Relaxed structures from a DFT study of Hf(NEtMe)4 adsorbed on a free monolayer of WSe2

They can include metastable forms and reference structures, such as a clean host or a free molecule. Learned potentials proposed many of the starting structures, and made any amorphous part.

A slab (C12H32HfN4Se32W16), relaxed in r2SCAN+rVV10 with the first atom held:
97
Lattice="13.1999 0 0 -6.5999 11.4314 0 0 0 27" pbc="T T F"
Se 1.65 0.953 5
Se 4.945 0.954 5
Se 8.245 0.956 4.993
Se 11.551 0.954 4.995
Se -0.003 3.812 4.99
Se 3.297 3.81 4.996
Se 6.593 3.81 4.994
Se 9.896 3.813 4.987
Se -1.655 6.677 4.993
Se 1.646 6.675 4.992
Se 4.945 6.67 4.994
Se 8.246 6.673 4.992
Se -3.304 9.531 4.999
Se -0.005 9.532 4.996
Se 3.3 9.53 4.995
Se 6.599 9.531 4.998
W -0.001 1.909 6.661
W 3.297 1.907 6.666
W 6.596 1.906 6.662
W 9.898 1.91 6.654
W -1.657 4.768 6.651
W 1.645 4.769 6.654
W 4.946 4.766 6.66
W 8.246 4.763 6.652
W -3.305 7.626 6.661
W -0.004 7.625 6.659
W 3.297 7.624 6.66
W 6.595 7.622 6.657
W -4.952 10.482 6.666
W -1.654 10.482 6.665
W 1.65 10.483 6.657
W 4.948 10.482 6.662
Se 1.648 0.956 8.334
Se 4.947 0.953 8.334
Se 8.253 0.956 8.319
Se 11.546 0.959 8.324
Se -0.008 3.822 8.314
Se 3.29 3.819 8.321
Se 6.599 3.814 8.323
Se 9.897 3.814 8.319
Se -1.655 6.669 8.322
Se 1.645 6.671 8.323
Se 4.946 6.671 8.325
Se 8.243 6.664 8.317
Se -3.304 9.53 8.332
Se 0.003 9.531 8.323
Se 3.297 9.53 8.325
Se 6.597 9.524 8.326
H 5.013 2.796 10.755
H -1.737 8.572 10.766
H 13.106 0.15 10.867
H 1.219 2.848 10.931
H 8.387 8.27 11.007
H 6.883 0.439 11.12
H -3.461 7.145 11.139
H 7.112 2.181 11.274
H -0.45 2.386 11.259
H 3.349 2.75 11.316
H -0.935 10.001 11.406
C 4.386 2.671 11.649
H 7.189 10.153 11.635
C 0.465 2.766 11.717
C -4.235 7.664 11.709
C -1.561 9.151 11.684
C 7.055 1.246 11.836
C -6.339 11.177 11.825
H 0.255 3.768 12.097
H 8.304 6.905 12.136
H 8.026 1.086 12.31
N 4.604 1.41 12.315
H 4.597 3.528 12.311
N -2.781 9.613 12.297
N 1.342 0.518 12.392
H -0.981 8.505 12.364
H 5.994 11.136 12.502
C 0.949 1.848 12.833
C -3.629 8.541 12.798
Hf 3.237 0.022 12.925
C 5.94 1.285 12.878
H 1.813 2.321 13.33
H -4.444 8.988 13.39
H 5.985 0.36 13.472
H -3.062 7.909 13.503
H 0.164 1.777 13.605
H 6.134 2.108 13.587
H -1.64 10.021 14.916
N -3.288 11.319 14.968
H 1.494 0.824 15.346
C -2.216 10.609 15.638
C 2.396 0.53 15.893
H 3.279 2.506 15.857
H -1.509 11.272 16.156
H -2.612 9.905 16.387
C 2.973 1.76 16.594
H -4.532 11.234 16.653
H 3.846 1.504 17.196
H 2.233 2.212 17.258

A slab (C12H32HfN4Se32W16), relaxed in r2SCAN+rVV10 with the first atom held:
97
Lattice="13.1999 0 0 -6.5999 11.4314 0 0 0 27" pbc="T T F"
Se 1.65 0.953 5
Se 4.946 0.954 5
Se 8.247 0.951 4.995
Se 11.549 0.952 4.995
Se -0.001 3.815 5
Se 3.296 3.812 5.005
Se 6.594 3.813 4.996
Se 9.9 3.814 4.995
Se -1.653 6.672 5.005
Se 1.647 6.67 5.006
Se 4.946 6.671 5.004
Se 8.248 6.673 5.001
Se -3.303 9.527 5.003
Se -0.002 9.526 5.003
Se 3.298 9.525 5.003
Se 6.598 9.527 5.001
W -0.002 1.907 6.66
W 3.297 1.906 6.668
W 6.599 1.908 6.66
W 9.896 1.908 6.656
W -1.652 4.764 6.665
W 1.647 4.765 6.669
W 4.948 4.764 6.667
W 8.247 4.762 6.659
W -3.303 7.624 6.67
W -0.002 7.623 6.67
W 3.297 7.623 6.67
W 6.596 7.624 6.666
W -4.954 10.48 6.665
W -1.652 10.481 6.665
W 1.648 10.481 6.666
W 4.949 10.479 6.665
Se 1.642 0.953 8.33
Se 4.955 0.957 8.326
Se 8.249 0.957 8.326
Se 11.544 0.958 8.316
Se -0.005 3.809 8.332
Se 3.298 3.811 8.333
Se 6.6 3.811 8.328
Se 9.896 3.81 8.326
Se -1.653 6.668 8.333
Se 1.647 6.67 8.335
Se 4.949 6.67 8.334
Se 8.244 6.661 8.323
Se -3.303 9.535 8.333
Se -0.003 9.53 8.333
Se 3.299 9.53 8.333
Se 6.599 9.529 8.338
H -3.275 7.738 10.566
H 5.04 10.885 10.763
H 3.576 0.215 10.917
H 3.15 1.931 10.904
H 0.066 1.37 11.087
H 8.255 7.878 11.082
H 11.584 1.852 11.373
H 5.7 8.504 11.389
H -1.636 9.239 11.427
C -3.918 7.814 11.458
C 3.485 1.103 11.55
C 12.4 1.223 11.737
H 9.165 5.663 11.673
C 5.377 11.199 11.767
H 4.499 1.353 11.898
N -3.607 9.035 12.17
N 6.426 10.322 12.23
C -3.765 6.534 12.276
C 5.964 8.952 12.361
C -2.184 9.222 12.384
H 4.493 11.089 12.418
N 2.55 0.856 12.627
H -2.737 6.395 12.615
H -0.527 1.569 12.737
H 6.741 8.313 12.807
H 2.134 2.896 12.876
H -1.991 10.179 12.883
Hf -4.869 10.449 12.931
H -1.735 8.437 13.008
H 5.083 8.879 13.015
H 8.788 6.56 13.156
C 2.345 2.006 13.491
H 4.433 2.492 13.882
H 1.446 1.832 14.094
C 3.512 2.292 14.432
N -5.033 10.203 14.951
H 6.176 10.783 15.032
H 3.681 1.432 15.084
H 3.303 3.163 15.057
H -3.137 9.315 15.103
C -3.969 9.617 15.744
C 6.971 10.491 15.727
H 6.624 9.574 16.233
H 0.901 1.081 16.306
H -4.313 8.717 16.276
H -3.565 10.308 16.495
C 0.548 0.159 16.773
H 12.799 0.366 17.273
H -5.332 11.304 17.541

A slab (C12H32HfN4Se32W16), relaxed in r2SCAN+rVV10 with the first atom held:
97
Lattice="13.1999 0 0 -6.5999 11.4314 0 0 0 27" pbc="T T F"
Se 1.65 0.953 5
Se 4.95 0.954 5.001
Se 8.251 0.954 5
Se 11.549 0.955 5.002
Se -0.001 3.816 5.002
Se 3.299 3.813 5.004
Se 6.6 3.816 5.002
Se 9.9 3.817 5.004
Se -1.651 6.671 5.008
Se 1.648 6.671 5.005
Se 4.951 6.672 5.006
Se 8.249 6.674 5.008
Se -3.303 9.528 5.008
Se -0.001 9.526 5.006
Se 3.3 9.529 5.005
Se 6.599 9.53 5.009
W 0.002 1.909 6.663
W 3.299 1.906 6.666
W 6.603 1.909 6.663
W 9.898 1.91 6.665
W -1.649 4.765 6.671
W 1.648 4.765 6.67
W 4.95 4.766 6.669
W 8.248 4.768 6.669
W -3.301 7.623 6.673
W -0.001 7.623 6.673
W 3.3 7.623 6.668
W 6.599 7.625 6.674
W -4.951 10.484 6.673
W -1.65 10.48 6.669
W 1.648 10.482 6.668
W 4.949 10.483 6.671
Se 1.648 0.961 8.335
Se 4.957 0.958 8.323
Se 8.251 0.957 8.332
Se 11.55 0.964 8.327
Se 0.002 3.807 8.336
Se 3.3 3.809 8.331
Se 6.599 3.812 8.333
Se 9.897 3.812 8.332
Se -1.65 6.668 8.339
Se 1.652 6.671 8.334
Se 4.947 6.669 8.337
Se 8.249 6.671 8.338
Se -3.301 9.529 8.337
Se -0.001 9.53 8.336
Se 3.296 9.527 8.332
Se 6.598 9.532 8.34
H 3.702 0.179 10.729
H 0.262 5.463 10.721
H -1.664 4.04 10.88
H 4.218 10.841 10.876
H -0.283 0.685 11.032
H 4.467 2.518 10.983
H 2.571 4.585 11.132
H -4.516 11.241 11.285
C 3.051 0.206 11.615
H 2.435 6.281 11.604
C 0.583 5.169 11.738
H 6.519 10.499 11.693
C 2.092 5.271 11.836
C 4.516 11.262 11.838
C 12.627 0.039 11.879
C -1.347 3.799 11.909
H 10.579 0.771 11.98
C 4.129 2.331 12.015
N 0.094 3.844 12.049
N 2.885 1.587 12.055
H 11.463 2.808 12.152
H -2.844 9.702 12.293
H 0.115 5.911 12.411
H 4.941 1.8 12.53
H 4.022 3.3 12.506
H -1.846 4.526 12.571
H 4.195 10.565 12.613
C -2.983 10.712 12.688
H 2.434 5.028 12.848
Hf 1.135 2.251 12.88
N -0.066 0.632 13.105
H -2.015 11.063 13.051
H -3.667 10.659 13.538
H 6.607 10.233 14.159
C 6.272 11.274 14.29
H 5.207 11.242 14.553
N 1.636 2.806 14.762
H 0.988 5.515 14.785
H 3.55 1.977 14.881
H -0.338 3.428 15.019
H 0.21 0.265 15.14
C 2.878 2.598 15.475
C 0.628 3.52 15.534
H 3.406 3.535 15.701
C 0.922 5.003 15.746
H 1.861 5.153 16.28
H 0.128 5.473 16.332
H 2.705 2.084 16.433
H 0.498 3.026 16.511

A slab (C12H32HfN4Se32W16), relaxed in r2SCAN+rVV10 with the first atom held:
97
Lattice="13.1999 0 0 -6.5999 11.4314 0 0 0 27" pbc="T T F"
Se 1.65 0.953 5
Se 4.944 0.956 5
Se 8.243 0.954 4.994
Se 11.546 0.955 4.992
Se -0.003 3.814 4.997
Se 3.294 3.813 5.004
Se 6.594 3.816 4.999
Se 9.895 3.818 4.995
Se -1.653 6.671 5.001
Se 1.645 6.67 5
Se 4.947 6.67 5
Se 8.246 6.673 5.001
Se -3.304 9.529 5.003
Se -0.006 9.528 5
Se 3.294 9.528 4.995
Se 6.599 9.528 5
W -0.002 1.907 6.658
W 3.295 1.907 6.668
W 6.598 1.909 6.661
W 9.893 1.91 6.654
W -1.653 4.764 6.663
W 1.643 4.766 6.667
W 4.945 4.766 6.666
W 8.246 4.767 6.664
W -3.303 7.622 6.665
W -0.004 7.624 6.666
W 3.297 7.626 6.661
W 6.596 7.624 6.666
W -4.954 10.483 6.668
W -1.654 10.482 6.665
W 1.646 10.482 6.662
W 4.945 10.48 6.657
Se 1.643 0.957 8.336
Se 4.952 0.958 8.326
Se 8.248 0.957 8.325
Se 11.539 0.958 8.311
Se -0.007 3.804 8.328
Se 3.293 3.814 8.332
Se 6.596 3.813 8.329
Se 9.896 3.81 8.326
Se -1.653 6.667 8.332
Se 1.651 6.675 8.327
Se 4.945 6.673 8.33
Se 8.246 6.671 8.331
Se -3.303 9.527 8.33
Se -0.003 9.53 8.33
Se 3.297 9.531 8.327
Se 6.592 9.531 8.329
H 3.574 0.036 10.745
H 0.507 5.402 10.712
H 12.654 0.933 10.962
H 4.032 2.466 11.046
H -1.549 4.355 10.976
H 1.97 4.533 11.126
H -5.308 10.542 11.082
C 1.021 4.894 11.543
H 5.484 10.787 11.513
H 11.022 0.782 11.594
H -4.08 9.365 11.553
C 12.055 0.434 11.74
C -4.513 10.335 11.803
C -3.453 11.418 11.762
N 0.219 3.766 11.984
C -1.197 4.084 11.986
N 2.64 1.284 12.145
C 3.671 2.304 12.073
H 1.883 6.763 12.239
H -1.788 3.225 12.319
H 3.295 3.272 12.436
H -2.611 11.141 12.419
H -1.447 4.927 12.648
C 1.315 5.918 12.639
H 4.54 2.05 12.698
H -4.97 10.266 12.794
Hf 0.916 2.061 12.908
N 12.594 0.735 13.05
H 0.393 6.31 13.072
H 1.895 5.459 13.443
H 9.866 0.279 13.525
H 5.361 10.389 13.961
C 11.943 0.045 14.145
C 10.502 0.486 14.388
H 10.462 1.558 14.591
N 1.375 2.58 14.816
H 3.831 3.853 14.91
H 12.532 0.222 15.049
H 3.101 1.453 15.027
H -0.465 3.584 14.958
H 3.478 11.389 15.244
C 0.457 3.446 15.533
C 2.561 2.229 15.578
H 0.864 4.449 15.723
C 3.506 3.398 15.848
H 4.392 3.057 16.388
H 2.262 1.781 16.54
H 0.175 3.01 16.504
H 3.03 4.172 16.453

The free adsorbate (C12H32HfN4), relaxed in r2SCAN+rVV10:
49
C12H32HfN4
Hf -0.064 -0.177 -0.058
C 3.751 1.477 -0.448
C 2.338 1.888 -0.037
N 1.287 1.182 -0.745
C 1.175 1.553 -2.143
H 3.895 0.406 -0.29
H 3.944 1.693 -1.5
H 4.495 2.016 0.142
H 2.223 2.975 -0.183
H 2.21 1.702 1.034
H 0.314 1.05 -2.602
H 1.023 2.636 -2.269
H 2.056 1.271 -2.734
C -0.237 1.386 3.792
C -0.77 0.204 2.986
N 0.142 -0.278 1.965
C 1.306 -0.959 2.502
H 0 2.221 3.13
H 0.668 1.123 4.342
H -0.978 1.722 4.52
H -1.025 -0.617 3.676
H -1.706 0.498 2.499
H 1.97 -0.292 3.068
H 1.903 -1.389 1.69
H 1.019 -1.785 3.171
C -2.519 2.719 -1.276
C -2.259 1.767 -0.112
N -1.969 0.394 -0.499
C -3.088 -0.292 -1.103
H -3.4 2.419 -1.845
H -1.663 2.733 -1.953
H -2.688 3.735 -0.912
H -1.406 2.154 0.468
H -3.121 1.787 0.577
H -2.848 -1.348 -1.241
H -3.36 0.109 -2.089
H -3.984 -0.234 -0.468
C -1.085 -3.898 -1.45
C -0.351 -3.092 -0.381
N 0.417 -1.968 -0.892
C 1.516 -2.35 -1.751
H -1.713 -4.664 -0.991
H -0.383 -4.401 -2.115
H -1.716 -3.247 -2.058
H 0.301 -3.771 0.195
H -1.091 -2.707 0.34
H 1.182 -2.795 -2.697
H 2.174 -3.085 -1.261
H 2.118 -1.473 -1.994
